Relaxed point defects in BaSnLi2S4 (I-42m)

Each is one defect in a periodic cell, named by the atoms that it adds and removes. Nearby atoms may have rearranged, and its site needn't be the most stable one. Unless it was free, the lattice is the bulk crystal's, which may come from another functional.

One S vacancy (Ba6Li12S23Sn6, charge +2), loosely relaxed in r2SCAN+rVV10:
47
Lattice="-6.7781 0 8.2074 -6.7781 0 -8.2074 -3.3891 -10.1672 -4.1037" pbc="T T T"
S -8.758 -4.731 -6.828
S -11.541 -8.723 -6.735
Li -6.728 -10.091 -6.152
Li -6.721 -3.418 -6.155
Li -13.668 -10.076 -6.062
Li -10.074 -6.717 -6.117
S -8.114 -8.132 -5.514
S -12.184 -5.487 -5.482
S -5.341 -5.397 -5.497
S -8.15 -1.392 -5.537
Ba -10.217 -3.438 -4.156
Sn -13.59 -6.812 -4.076
Sn -6.741 -6.763 -4.1
Ba -10.062 -10.09 -3.99
Sn -7.359 -0.552 -3.527
S -5.352 -8.165 -2.698
S -8.14 -5.393 -2.722
S -12.149 -1.37 -2.703
S -5.346 -1.353 -2.689
S -12.293 -8.212 -2.621
S -14.98 -5.498 -2.638
Li -3.606 -6.524 -2.343
Li -13.583 -3.385 -2.107
Li -6.803 -10.144 -2.048
Li -10.17 -6.78 -2.041
Li -6.74 -3.45 -1.974
S -2.041 -2.006 -1.468
S -8.716 -1.904 -1.471
S -8.764 -8.763 -1.388
S -11.547 -4.731 -1.443
S -4.794 -4.732 -1.383
Sn -10.175 -3.363 -0.066
Ba -6.789 -6.772 -0.007
Ba -13.534 -6.744 0.025
Sn -3.369 -3.38 -0.024
S -11.525 -8.79 1.348
S -8.766 -4.694 1.309
S -11.506 -1.925 1.332
S -4.72 -2.02 1.396
Li -9.858 -0.227 1.849
Li -10.156 -6.756 1.987
Li -6.697 -3.421 1.989
S -8.232 -8.119 2.739
S -8.028 -1.456 2.701
Ba -10.118 -3.372 4.065
Sn -6.733 -0.001 4.094
Ba -6.846 -0.03 8.119

One S vacancy (Ba6Li12S23Sn6, charge -2), loosely relaxed in r2SCAN+rVV10:
47
Lattice="-6.7781 0 8.2074 -6.7781 0 -8.2074 -3.3891 -10.1672 -4.1037" pbc="T T T"
Sn -9.867 -9.851 -8.473
Ba -6.785 -6.765 -8.143
Ba -6.858 -0.07 -8.131
S -11.614 -8.88 -6.879
S -8.858 -4.778 -6.829
Li -10.262 -6.868 -6.309
Li -13.566 -10.136 -6.184
S -8.313 -8.234 -6.032
Li -6.794 -3.445 -6.02
S -5.46 -5.469 -5.444
S -12.202 -5.411 -5.427
S -8.054 -1.455 -5.421
Ba -10.047 -10.084 -4.277
Sn -13.583 -6.814 -4.084
Ba -10.102 -3.372 -4.083
Ba -3.49 -3.413 -4.093
Sn -6.915 -7.081 -3.99
S -5.46 -1.431 -2.757
S -12.252 -8.205 -2.655
S -14.953 -5.464 -2.651
S -12.162 -1.361 -2.722
S -8.235 -5.269 -2.565
S -4.981 -8.227 -2.321
Li -3.508 -0.046 -2.225
Li -3.506 -6.506 -2.071
Li -13.578 -3.374 -2.089
Li -6.861 -3.309 -2.11
Li -10.137 -6.681 -2.02
Li -6.522 -10.145 -1.878
S -8.773 -8.783 -1.463
S -11.615 -4.706 -1.367
S -2.002 -2.018 -1.441
S -4.833 -4.666 -1.332
S -8.844 -1.905 -1.283
Sn -10.126 -10.154 -0.036
Ba -6.758 -6.795 -0.025
Sn -10.154 -3.408 0.018
Sn -3.389 -3.323 0.019
S -11.519 -8.82 1.375
S -8.793 -4.781 1.426
S -11.517 -2.003 1.427
S -4.736 -1.944 1.423
Li -9.884 -0.242 1.762
Li -6.734 -3.391 2.001
Li -10.245 -6.757 2.131
S -8.085 -1.453 2.733
S -8.218 -8.173 2.777

One S vacancy (Ba6Li12S23Sn6, charge +1, atomic moments summing to 0.7 μB), loosely relaxed in r2SCAN+rVV10:
47
Lattice="-6.7781 0 8.2074 -6.7781 0 -8.2074 -3.3891 -10.1672 -4.1037" pbc="T T T"
Ba -6.749 -6.746 -8.165
S -11.487 -8.643 -6.844
S -8.774 -4.747 -6.828
Li -6.718 -10.101 -6.167
Li -6.752 -3.39 -6.157
Li -13.603 -10.045 -6.123
Li -10.094 -6.727 -6.138
S -8.166 -1.363 -5.638
S -8.112 -8.131 -5.499
S -5.365 -5.395 -5.49
S -12.172 -5.464 -5.432
Ba -10.103 -10.112 -4.063
Sn -13.591 -6.823 -4.072
Sn -6.749 -6.76 -4.091
Ba -10.181 -3.404 -4.138
Sn -7.423 -0.615 -3.521
S -5.267 -1.278 -2.778
S -5.356 -8.158 -2.704
S -8.13 -5.382 -2.708
S -12.149 -1.352 -2.709
S -12.303 -8.241 -2.618
S -14.995 -5.525 -2.618
Li -3.617 -6.536 -2.291
Li -6.799 -10.155 -2.07
Li -13.55 -3.42 -2.087
Li -10.188 -6.758 -2.033
Li -6.694 -3.388 -2.041
S -8.689 -1.892 -1.617
S -2.007 -2.029 -1.462
S -8.768 -8.761 -1.417
S -11.553 -4.75 -1.386
S -4.802 -4.718 -1.381
Ba -6.808 -6.749 0.01
Sn -3.368 -3.373 -0.016
Sn -10.143 -3.338 0.008
S -11.505 -8.801 1.359
S -8.784 -4.77 1.427
S -4.756 -2.027 1.378
S -11.558 -1.931 1.443
Li -9.906 -0.245 1.896
Li -10.158 -6.768 2.038
Li -6.726 -3.454 2.01
S -8.221 -8.155 2.746
S -8.031 -1.459 2.687
Ba -10.129 -3.369 4.062
Sn -6.733 -0.002 4.069
Ba -6.813 -0.052 8.157

One Ba vacancy (Ba5Li12S24Sn6, charge -2), relaxed in r2SCAN+rVV10:
47
Lattice="-6.7781 0 8.2074 -6.7781 0 -8.2074 -3.3891 -10.1672 -4.1037" pbc="T T T"
S -8.764 -8.75 -9.472
Ba -6.779 -6.739 -8.203
S -11.549 -8.818 -6.762
S -8.797 -4.734 -6.844
Li -10.153 -6.791 -6.209
Li -6.798 -3.275 -6.246
Li -6.667 -10.125 -6.093
S -8.146 -8.128 -5.473
S -12.159 -5.41 -5.539
S -5.423 -5.392 -5.459
S -8.174 -1.418 -5.374
Sn -13.581 -6.806 -4.183
Ba -10.176 -10.16 -4.107
Ba -10.166 -3.422 -4.108
Ba -3.395 -3.352 -4.104
Sn -6.776 -0.003 -4.09
Sn -6.747 -6.806 -4.047
S -5.363 -8.196 -2.714
S -12.19 -8.119 -2.737
S -8.154 -5.412 -2.677
S -5.386 -1.353 -2.658
Li -3.351 -6.89 -2.185
Li -13.661 -10.126 -2.136
Li -6.77 -3.39 -2.056
Li -10.173 -6.788 -2.014
Li -13.525 -3.281 -1.979
Li -10.271 -0.044 -1.975
S -8.772 -8.823 -1.456
S -4.757 -4.809 -1.415
S -11.536 -4.742 -1.367
S -8.794 -2.037 -1.354
S -1.967 -1.987 -1.419
Sn -3.362 -3.368 -0.088
Ba -6.781 -6.844 0.002
Sn -10.188 -3.368 0.071
S -11.561 -8.75 1.259
S -4.745 -2.033 1.344
S -8.8 -4.805 1.412
S -11.576 -1.982 1.406
Li -3.272 -0.045 1.95
Li -6.779 -3.389 2.037
Li -10.198 -6.887 2.16
S -8.199 -8.203 2.712
S -8.169 -1.364 2.65
Sn -6.782 -0.002 4.075
S -8.116 -5.391 5.448
S -5.384 -1.411 5.37

One Ba vacancy (Ba5Li12S24Sn6, charge -1, atomic moments summing to 0.6 μB), loosely relaxed in r2SCAN+rVV10:
47
Lattice="-6.7781 0 8.2074 -6.7781 0 -8.2074 -3.3891 -10.1672 -4.1037" pbc="T T T"
S -8.768 -8.741 -9.475
Sn -10.155 -10.159 -8.186
Ba -6.787 -6.725 -8.204
S -11.549 -8.816 -6.759
S -8.795 -4.725 -6.838
Li -10.15 -6.787 -6.212
Li -6.792 -3.275 -6.242
Li -6.683 -10.114 -6.092
S -8.147 -8.131 -5.487
S -12.154 -5.411 -5.539
S -5.424 -5.392 -5.469
S -8.163 -1.415 -5.366
Sn -13.567 -6.791 -4.167
Ba -10.171 -10.161 -4.1
Sn -6.755 -6.803 -4.06
Ba -10.164 -3.431 -4.093
Ba -3.397 -3.365 -4.107
S -5.354 -8.203 -2.736
S -12.191 -8.128 -2.727
S -8.155 -5.423 -2.677
S -5.383 -1.361 -2.661
Li -3.349 -6.887 -2.185
Li -13.666 -10.121 -2.142
Li -6.773 -3.403 -2.058
Li -10.173 -6.785 -2.023
Li -13.525 -3.297 -1.985
Li -10.258 -0.051 -1.967
S -8.768 -8.818 -1.45
S -4.759 -4.81 -1.42
S -11.539 -4.744 -1.374
S -8.787 -2.042 -1.359
S -1.981 -1.982 -1.42
Sn -3.375 -3.377 -0.078
Ba -6.776 -6.837 0.004
Sn -10.185 -3.378 0.06
S -11.55 -8.762 1.272
S -8.803 -4.803 1.419
S -11.573 -1.972 1.385
S -4.743 -2.03 1.358
Li -6.776 -3.399 2.033
Li -3.272 -0.045 1.954
Li -10.211 -6.872 2.159
S -8.197 -8.196 2.722
S -8.171 -1.375 2.651
Sn -6.785 -0.002 4.047
S -5.4 -1.398 5.387
S -8.122 -5.387 5.454

One Sn vacancy (Ba6Li12S24Sn5, charge -4), loosely relaxed in r2SCAN+rVV10:
47
Lattice="-6.7781 0 8.2074 -6.7781 0 -8.2074 -3.3891 -10.1672 -4.1037" pbc="T T T"
S -8.662 -8.719 -9.795
Ba -6.872 -6.874 -8.299
Ba -6.78 0 -7.954
S -8.868 -4.898 -6.852
S -11.684 -8.707 -6.614
Li -13.525 -10.068 -6.181
Li -10.305 -6.857 -6.201
Li -6.907 -3.348 -6.188
S -8.309 -1.512 -5.748
S -8.106 -8.128 -5.511
S -5.41 -5.362 -5.494
S -12.236 -5.306 -5.441
Ba -10.088 -3.32 -4.181
Sn -13.546 -6.856 -4.129
Sn -6.773 -6.754 -4.103
Ba -3.474 -3.307 -4.003
S -12.043 -8.102 -2.741
S -5.435 -8.11 -2.678
S -8.125 -5.362 -2.701
S -12.158 -1.347 -2.724
S -5.294 -1.455 -2.538
Li -10.108 -6.744 -2.082
Li -13.482 -3.406 -2.11
Li -3.433 -0.112 -2.066
Li -13.594 -10.074 -2.042
Li -3.237 -6.84 -2.022
Li -6.627 -3.329 -2.023
S -8.771 -8.796 -1.401
S -11.546 -4.799 -1.375
S -8.826 -2.058 -1.43
S -1.868 -2.069 -1.372
S -4.673 -4.867 -1.334
Ba -6.785 -0.007 -0.265
Sn -10.164 -10.153 -0.009
Sn -10.169 -3.404 -0.007
Sn -3.36 -3.329 0.021
Ba -6.688 -6.852 0.085
S -11.549 -8.799 1.392
S -8.796 -4.783 1.378
S -11.497 -2.052 1.42
S -4.903 -2.072 1.359
Li -10.223 -6.74 2.069
Li -6.851 -3.398 2.091
Li -3.353 -0.102 2.052
S -8.299 -8.104 2.725
S -8.178 -1.35 2.719
S -8.077 -5.318 5.411

One Sn vacancy (Ba6Li12S24Sn5, charge -3, atomic moments summing to 0.6 μB), relaxed in r2SCAN+rVV10:
47
Lattice="-6.7781 0 8.2074 -6.7781 0 -8.2074 -3.3891 -10.1672 -4.1037" pbc="T T T"
S -8.695 -8.763 -9.708
Ba -6.847 -6.858 -8.266
Ba -6.778 -0.003 -7.987
S -8.857 -4.853 -6.838
S -11.634 -8.759 -6.71
Li -13.508 -10.101 -6.196
Li -10.269 -6.872 -6.217
Li -6.881 -3.318 -6.154
S -8.253 -1.438 -5.634
S -8.12 -8.13 -5.515
S -5.409 -5.37 -5.504
S -12.221 -5.333 -5.463
Ba -10.108 -3.323 -4.161
Sn -13.555 -6.817 -4.116
Sn -6.776 -6.755 -4.109
Ba -3.451 -3.32 -4.041
S -12.085 -8.121 -2.752
S -5.428 -8.113 -2.687
S -8.133 -5.37 -2.707
S -12.166 -1.355 -2.714
S -5.314 -1.418 -2.603
Li -10.124 -6.756 -2.087
Li -13.507 -3.404 -2.082
Li -6.671 -3.311 -2.07
Li -3.432 -0.08 -2.075
Li -13.598 -10.099 -2.037
Li -3.285 -6.865 -1.99
S -8.776 -8.8 -1.41
S -11.547 -4.797 -1.387
S -4.71 -4.834 -1.366
S -8.818 -2.054 -1.422
S -1.904 -2.053 -1.355
Ba -6.788 -0.005 -0.223
Sn -10.163 -10.161 -0.01
Sn -10.169 -3.411 -0.008
Sn -3.381 -3.357 0
Ba -6.713 -6.844 0.062
S -11.54 -8.804 1.401
S -8.792 -4.782 1.387
S -11.505 -2.05 1.413
S -4.851 -2.043 1.354
Li -10.203 -6.756 2.072
Li -6.827 -3.389 2.059
Li -3.337 -0.068 2.069
S -8.247 -8.129 2.738
S -8.169 -1.356 2.706
S -8.114 -5.35 5.452

One interstitial S atom (Ba6Li12S25Sn6, charge -2), loosely relaxed in r2SCAN+rVV10:
49
Lattice="-6.7781 0 8.2074 -6.7781 0 -8.2074 -3.3891 -10.1672 -4.1037" pbc="T T T"
S -8.754 -8.856 -9.593
Ba -6.79 -0.081 -8.176
S -8.76 -4.773 -6.86
S -11.372 -8.718 -6.754
Li -10.071 -6.736 -6.126
Li -6.671 -3.455 -6.141
S -8.042 -8.188 -5.551
S -5.328 -5.427 -5.516
S -7.971 -1.51 -5.548
S -12.152 -5.419 -5.442
Ba -10.182 -10.16 -4.137
Sn -13.599 -6.772 -4.108
Sn -6.772 -6.751 -4.127
Ba -10.296 -3.13 -4.051
Sn -6.779 -0.041 -4.096
S -8.149 -5.279 -2.856
S -5.384 -8.157 -2.773
S -12.268 -8.173 -2.746
S -5.347 -1.385 -2.707
S -14.976 -5.468 -2.649
Li -7.006 -10.003 -2.278
Li -10.304 -6.619 -2.324
S -12.494 -1.704 -2.303
Li -6.732 -3.415 -2.07
Li -3.261 -0.012 -2.134
Li -3.391 -6.854 -2.019
Li -10.174 -0.031 -1.899
S -9.082 -8.501 -1.841
Li -13.737 -3.56 -1.808
S -4.81 -4.881 -1.397
S -8.734 -2.071 -1.352
S -2.112 -2.06 -1.357
S -11.55 -4.822 -1.308
Ba -6.897 -7.04 -0.075
Ba -13.483 -6.882 0.015
Sn -3.462 -3.472 -0.017
Sn -10.125 -3.44 0.022
S -11.335 -8.859 1.299
S -4.834 -2.078 1.319
S -8.746 -4.832 1.401
S -11.411 -2.031 1.461
Li -10.161 -6.832 2.024
Li -6.777 -3.433 2.019
Li -10.033 -0.054 2.133
S -8.207 -8.162 2.772
S -7.955 -1.38 2.791
Ba -10.074 -3.391 4.117
Sn -6.309 -0.034 4.095
S -3.816 -0.013 4.079

One interstitial S atom (Ba6Li12S25Sn6, charge -1, atomic moments summing to 0.7 μB), relaxed in r2SCAN+rVV10:
49
Lattice="-6.7781 0 8.2074 -6.7781 0 -8.2074 -3.3891 -10.1672 -4.1037" pbc="T T T"
S -8.741 -8.84 -9.592
Ba -6.78 -0.045 -8.151
S -11.402 -8.738 -6.779
S -8.757 -4.771 -6.836
Li -10.088 -6.75 -6.134
Li -6.701 -3.438 -6.127
Li -13.507 -10.117 -5.985
S -8.069 -8.186 -5.541
S -12.153 -5.418 -5.467
S -5.337 -5.433 -5.506
S -8.031 -1.465 -5.543
Sn -13.553 -6.774 -4.084
Sn -6.769 -6.769 -4.12
Ba -10.27 -3.213 -4.095
Sn -6.763 -0.033 -4.108
S -8.136 -5.3 -2.824
S -12.194 -8.165 -2.717
S -5.409 -8.172 -2.728
S -5.355 -1.398 -2.723
S -14.954 -5.469 -2.648
Li -10.228 -6.607 -2.262
S -12.442 -1.653 -2.342
Li -6.739 -3.409 -2.066
Li -3.3 -0.019 -2.116
Li -3.387 -6.853 -2.027
Li -13.67 -3.586 -1.851
S -9.011 -8.567 -1.804
S -4.788 -4.87 -1.41
S -2.053 -2.06 -1.38
S -8.771 -2.042 -1.394
S -11.538 -4.812 -1.333
Ba -6.782 -0.014 -0.061
Ba -6.865 -6.967 -0.034
Ba -13.503 -6.858 0.026
Sn -3.418 -3.475 -0.035
Sn -10.134 -3.421 0.012
S -11.388 -8.838 1.337
S -4.805 -2.079 1.298
S -8.748 -4.814 1.385
S -11.442 -2.034 1.448
Li -3.461 -0.007 1.834
Li -10.145 -6.809 2.047
Li -6.763 -3.441 1.995
Li -10.068 -0.042 2.108
S -8.179 -8.151 2.792
S -8.01 -1.399 2.752
Ba -10.095 -3.412 4.108
Sn -6.514 -0.031 4.09
S -4.067 -0.013 4.104

One interstitial S atom (Ba6Li12S25Sn6, charge -3, atomic moments summing to 0.7 μB), relaxed in r2SCAN+rVV10:
49
Lattice="-6.7781 0 8.2074 -6.7781 0 -8.2074 -3.3891 -10.1672 -4.1037" pbc="T T T"
S -8.739 -8.861 -9.615
Ba -6.821 -0.075 -8.187
S -8.748 -4.749 -6.868
S -11.312 -8.659 -6.772
Li -6.67 -10.147 -6.234
Li -10.05 -6.698 -6.113
Li -6.665 -3.484 -6.118
S -8.081 -8.159 -5.568
S -7.939 -1.531 -5.561
S -5.362 -5.436 -5.461
S -12.15 -5.415 -5.429
Ba -10.203 -10.145 -4.134
Sn -13.581 -6.791 -4.09
Sn -6.828 -6.784 -4.071
Ba -10.297 -3.083 -4.059
Sn -6.787 -0.023 -4.113
S -8.13 -5.184 -2.87
S -5.343 -8.132 -2.757
S -12.25 -8.18 -2.707
S -14.96 -5.455 -2.653
S -5.359 -1.373 -2.713
Li -6.987 -9.981 -2.261
Li -10.225 -6.599 -2.339
S -12.407 -1.704 -2.211
Li -6.712 -3.389 -2.069
S -8.906 -8.434 -2.038
Li -3.369 -6.838 -2.024
Li -10.4 -0.224 -1.872
Li -13.682 -3.556 -1.798
S -4.808 -4.88 -1.386
S -2.113 -2.056 -1.389
S -11.533 -4.864 -1.312
S -8.734 -2.079 -1.337
Ba -6.896 -7.076 -0.062
S -7.084 -10.162 -0.015
Ba -13.468 -6.893 0.042
Sn -10.133 -3.459 0.019
Sn -3.455 -3.457 -0.027
S -4.842 -2.074 1.309
S -11.443 -8.831 1.398
S -8.776 -4.885 1.392
S -11.453 -2.07 1.438
Li -6.827 -3.431 1.984
Li -10.224 -6.855 2.082
Li -10.041 -0.102 2.108
S -8.054 -1.443 2.704
S -8.211 -8.166 2.793
Ba -10.085 -3.391 4.091
Sn -6.304 -0.014 4.078

One interstitial Ba atom (Ba7Li12S24Sn6, charge +2), loosely relaxed in r2SCAN+rVV10:
49
Lattice="-6.7781 0 8.2074 -6.7781 0 -8.2074 -3.3891 -10.1672 -4.1037" pbc="T T T"
S -8.737 -8.807 -9.628
Ba -6.781 -6.83 -8.183
S -11.35 -8.731 -6.804
S -8.767 -4.842 -6.755
Li -6.698 -3.529 -6.16
Li -10.102 -6.795 -6.077
S -12.201 -5.409 -5.529
S -8.153 -8.201 -5.44
S -5.355 -5.514 -5.413
S -7.965 -1.52 -5.445
Li -13.007 -9.645 -4.991
Sn -13.624 -6.737 -4.155
Ba -16.773 -10.14 -4.139
Ba -3.407 -3.428 -4.088
Sn -6.61 -0.034 -4.082
Sn -6.752 -6.882 -4.039
Ba -10.178 -3.629 -4.037
S -12.278 -8.301 -2.935
S -8.126 -5.472 -2.659
S -5.488 -8.359 -2.6
S -5.344 -1.418 -2.635
Li -10.3 -6.776 -2.107
Li -6.836 -3.345 -2.112
Li -3.428 -0.002 -2.066
Li -3.462 -6.861 -1.996
Li -13.707 -3.485 -1.91
S -11.591 -4.792 -1.372
S -4.777 -4.73 -1.389
S -8.898 -1.881 -1.445
S -9.1 -8.671 -1.283
S -2.089 -1.927 -1.122
Ba -6.804 -6.578 0.002
Sn -10.187 -3.369 -0.033
Sn -3.418 -3.491 0.113
Ba -6.619 -0.104 0.095
Li -2.803 -0.584 0.967
S -8.804 -4.706 1.389
S -11.571 -2.066 1.395
S -11.641 -8.826 1.524
S -4.674 -2.037 1.594
Li -10.174 -6.794 1.932
Li -10.237 -0.08 2.114
Li -6.796 -3.353 2.205
S -8.082 -8.182 2.551
S -8.283 -1.4 2.632
Sn -7.059 -0.038 4.122
Ba -3.474 -0.04 4.133
S -5.728 -1.578 5.426
S -8.231 -5.472 5.508

One interstitial Sn atom (Ba6Li12S24Sn7, charge +4), relaxed in r2SCAN+rVV10:
49
Lattice="-6.7781 0 8.2074 -6.7781 0 -8.2074 -3.3891 -10.1672 -4.1037" pbc="T T T"
S -8.852 -8.83 -9.727
Ba -6.854 -6.805 -8.285
Sn -10.092 -10.127 -8.216
Sn -13.568 -10.165 -7.295
S -8.71 -4.676 -6.873
S -11.526 -8.742 -6.811
Li -6.626 -3.536 -6.346
Li -10.051 -6.638 -6.199
S -8.186 -8.173 -5.591
S -12.182 -5.489 -5.622
S -5.366 -5.454 -5.621
S -8.642 -1.098 -5.069
Ba -3.553 -10.141 -4.158
Sn -13.436 -6.901 -4.183
Sn -6.792 -6.77 -4.218
Ba -10.237 -3.623 -4.195
S -12.17 -8.378 -2.765
S -5.471 -8.144 -2.776
S -8.178 -5.44 -2.77
S -5.372 -1.418 -2.824
S -12.186 -1.465 -2.728
Li -6.731 -3.427 -2.265
Li -3.443 -6.81 -2.2
Li -10.2 -6.738 -2.086
Li -13.681 -3.634 -2.101
Li -3.382 -0.022 -2.116
S -4.672 -4.738 -1.562
S -1.947 -2.041 -1.554
S -11.615 -4.803 -1.468
S -8.99 -1.784 -1.467
S -8.373 -9.042 -0.983
Ba -6.684 -6.54 -0.143
Sn -10.286 -3.388 -0.09
Sn -3.33 -3.391 -0.125
Ba -6.641 -0.099 -0.061
Li -10.177 -0.089 -0.022
S -8.788 -4.695 1.225
S -11.552 -8.792 1.3
S -4.705 -2.071 1.319
S -11.534 -1.867 1.309
Li -3.427 0 1.644
Li -10.176 -6.763 1.846
Li -6.736 -3.411 1.975
S -7.965 -8.472 2.624
S -8.105 -1.415 2.597
Li -10.181 -0.046 2.598
Ba -10.115 -3.484 3.988
Sn -6.866 -0.089 4.087
S -8.168 -5.606 5.309

One interstitial Sn atom (Ba6Li12S24Sn7, charge +2), loosely relaxed in r2SCAN+rVV10:
49
Lattice="-6.7781 0 8.2074 -6.7781 0 -8.2074 -3.3891 -10.1672 -4.1037" pbc="T T T"
S -8.761 -8.813 -9.742
Sn -10.064 -10.162 -8.3
S -8.756 -4.726 -6.876
S -11.306 -8.686 -6.845
Li -10.032 -6.696 -6.178
Li -6.759 -3.376 -6.208
S -8.108 -8.133 -5.557
S -12.179 -5.483 -5.611
S -5.375 -5.396 -5.601
S -8.149 -1.379 -5.492
Sn -13.488 -6.869 -4.199
Sn -6.75 -6.742 -4.173
Ba -10.218 -3.503 -4.2
Sn -10.163 -0.025 -3.14
S -12.221 -8.353 -2.815
S -8.153 -5.389 -2.769
S -5.333 -1.384 -2.803
S -5.431 -8.153 -2.748
Li -6.718 -3.394 -2.219
Li -10.149 -6.828 -2.106
Li -3.415 -6.823 -2.123
Li -13.688 -3.554 -2.098
Li -3.379 -0.014 -2.083
S -11.576 -4.806 -1.494
S -4.748 -4.779 -1.495
S -2.04 -2.073 -1.488
S -8.939 -1.815 -1.459
S -8.79 -8.841 -1.394
Ba -13.601 -6.771 -0.067
Ba -6.738 -6.717 -0.124
Sn -10.239 -3.418 -0.097
Sn -3.404 -3.416 -0.072
Ba -6.621 -0.029 -0.064
Ba -0.158 -0.04 -0.061
Li -10.159 -0.049 -0.002
S -8.784 -4.759 1.244
S -11.588 -8.819 1.295
S -11.48 -1.893 1.275
S -4.742 -2.06 1.378
Li -10.21 -6.805 1.873
Li -3.385 -0.028 1.947
Li -6.771 -3.416 1.984
S -8.013 -8.442 2.634
S -8.177 -1.423 2.57
Li -10.163 -0.035 2.593
Ba -10.135 -3.464 4.024
Sn -6.871 -0.063 4.009
S -8.174 -5.55 5.336
S -5.638 -1.546 5.468

One interstitial Sn atom (Ba6Li12S24Sn7, charge +3, atomic moments summing to 0.7 μB), relaxed in r2SCAN+rVV10:
49
Lattice="-6.7781 0 8.2074 -6.7781 0 -8.2074 -3.3891 -10.1672 -4.1037" pbc="T T T"
S -8.78 -8.818 -9.731
Ba -6.838 -6.77 -8.272
S -11.392 -8.753 -6.864
S -8.75 -4.72 -6.883
Li -10.054 -6.67 -6.214
Li -6.798 -3.365 -6.194
S -8.16 -8.142 -5.591
S -12.178 -5.496 -5.637
S -5.403 -5.38 -5.614
S -8.258 -1.342 -5.403
Sn -13.439 -6.884 -4.189
Sn -6.785 -6.745 -4.211
Ba -10.221 -3.549 -4.221
Sn -6.663 -0.03 -4.196
Sn -10.154 -0.034 -3
S -12.192 -8.362 -2.779
S -5.467 -8.145 -2.777
S -8.157 -5.386 -2.778
S -5.328 -1.401 -2.795
Li -6.672 -3.437 -2.264
Li -3.426 -6.833 -2.163
Li -10.114 -6.829 -2.081
Li -13.671 -3.599 -2.116
Li -3.376 -0.015 -2.084
S -11.587 -4.802 -1.507
S -4.702 -4.783 -1.524
S -1.981 -2.077 -1.539
S -8.968 -1.776 -1.435
S -8.693 -8.871 -1.313
Ba -6.727 -6.66 -0.147
Sn -10.29 -3.406 -0.083
Sn -3.363 -3.409 -0.106
Ba -6.602 -0.041 -0.047
Ba -0.187 -0.022 -0.041
Li -10.171 -0.052 0.087
S -8.796 -4.734 1.223
S -11.585 -8.8 1.309
S -4.714 -2.066 1.343
S -11.51 -1.876 1.308
Li -10.257 -6.746 1.843
Li -3.397 -0.02 1.901
Li -6.758 -3.415 1.961
S -8.153 -1.426 2.587
Li -10.153 -0.032 2.646
S -7.978 -8.485 2.652
Ba -10.128 -3.48 4.006
Sn -6.884 -0.025 4.009
S -8.167 -5.585 5.311
S -5.548 -1.477 5.443

One interstitial Sn atom (Ba6Li12S24Sn7, charge +1, atomic moments summing to 0.7 μB), loosely relaxed in r2SCAN+rVV10:
49
Lattice="-6.7781 0 8.2074 -6.7781 0 -8.2074 -3.3891 -10.1672 -4.1037" pbc="T T T"
S -8.756 -8.806 -9.769
Sn -10.06 -10.15 -8.322
Sn -13.476 -10.112 -7.299
S -11.247 -8.582 -6.925
S -8.743 -4.706 -6.869
Li -6.707 -3.345 -6.253
Li -9.999 -6.664 -6.151
S -12.128 -5.504 -5.552
S -5.401 -5.4 -5.572
S -8.106 -8.134 -5.532
S -8.14 -1.375 -5.512
Sn -13.521 -6.87 -4.189
Ba -10.217 -3.475 -4.16
Sn -6.764 -6.741 -4.143
S -12.269 -8.398 -2.833
S -5.314 -1.359 -2.822
S -5.433 -8.151 -2.736
S -8.157 -5.375 -2.739
Li -6.738 -3.342 -2.242
Li -6.816 -10.159 -2.126
Li -10.246 -6.815 -2.146
Li -3.433 -6.815 -2.071
Li -13.634 -3.55 -2.081
Li -3.369 -0.011 -2.086
S -8.945 -1.63 -1.659
S -8.871 -8.787 -1.483
S -11.603 -4.848 -1.477
S -4.784 -4.756 -1.47
S -2.037 -2.076 -1.486
Ba -13.596 -6.793 -0.057
Ba -6.784 -6.728 -0.091
Sn -10.043 -3.516 -0.083
Sn -3.41 -3.403 -0.057
Li -10.192 -0.127 -0.083
Ba -0.137 -0.056 -0.059
Ba -6.661 -0.018 -0.106
S -11.465 -1.948 1.243
S -11.591 -8.839 1.293
S -4.763 -2.051 1.383
S -8.754 -4.961 1.544
Li -10.24 -6.845 1.945
Li -6.78 -3.489 2.04
Li -10.211 -0.103 2.508
S -8.009 -8.463 2.638
S -8.176 -1.442 2.561
Ba -10.137 -3.468 4.025
Sn -6.866 -0.044 3.969
S -8.182 -5.544 5.385
S -5.606 -1.499 5.426

S in place of one Li atom (Ba6Li11S25Sn6, charge +1), loosely relaxed in r2SCAN+rVV10:
48
Lattice="-6.7781 0 8.2074 -6.7781 0 -8.2074 -3.3891 -10.1672 -4.1037" pbc="T T T"
S -9.05 -8.782 -9.839
Ba -6.806 -6.779 -8.215
S -11.536 -8.763 -6.768
S -8.807 -4.774 -6.809
Li -6.722 -10.166 -6.175
Li -6.782 -3.388 -6.172
Li -13.568 -10.131 -6.112
Li -10.145 -6.774 -6.132
S -5.366 -5.405 -5.509
S -8.198 -1.398 -5.509
S -8.082 -8.178 -5.428
S -12.151 -5.452 -5.441
Sn -6.795 -6.665 -4.118
Ba -10.188 -3.426 -4.064
Sn -6.906 -0.034 -4.065
Sn -13.564 -6.775 -4.03
Ba -3.361 -3.444 -4.039
S -5.357 -1.268 -2.786
S -8.151 -5.388 -2.658
S -12.147 -1.344 -2.713
S -12.21 -8.208 -2.645
S -5.475 -8.18 -2.564
S -14.809 -5.329 -2.611
Li -6.839 -3.251 -2.069
S -3.636 -7.214 -2.007
Li -10.184 -6.797 -2.006
Li -13.486 -3.361 -2.024
S -8.746 -8.779 -1.386
S -4.96 -4.588 -1.407
S -2.038 -2.038 -1.395
S -11.513 -4.756 -1.327
S -8.805 -1.957 -1.349
Sn -10.148 -10.163 -0.017
Sn -3.425 -3.42 -0.006
Ba -6.728 -0.009 0.045
Ba -6.775 -6.719 0.082
Sn -10.147 -3.369 0.052
S -11.525 -8.782 1.375
S -4.779 -2.071 1.436
S -11.552 -1.98 1.428
S -8.793 -4.747 1.464
Li -9.957 -0.17 1.857
Li -10.132 -6.792 2.079
Li -6.75 -3.434 2.096
Li -3.529 -0.204 2.283
S -8.103 -1.433 2.736
S -8.157 -8.148 2.771
Ba -6.83 -0.061 8.107
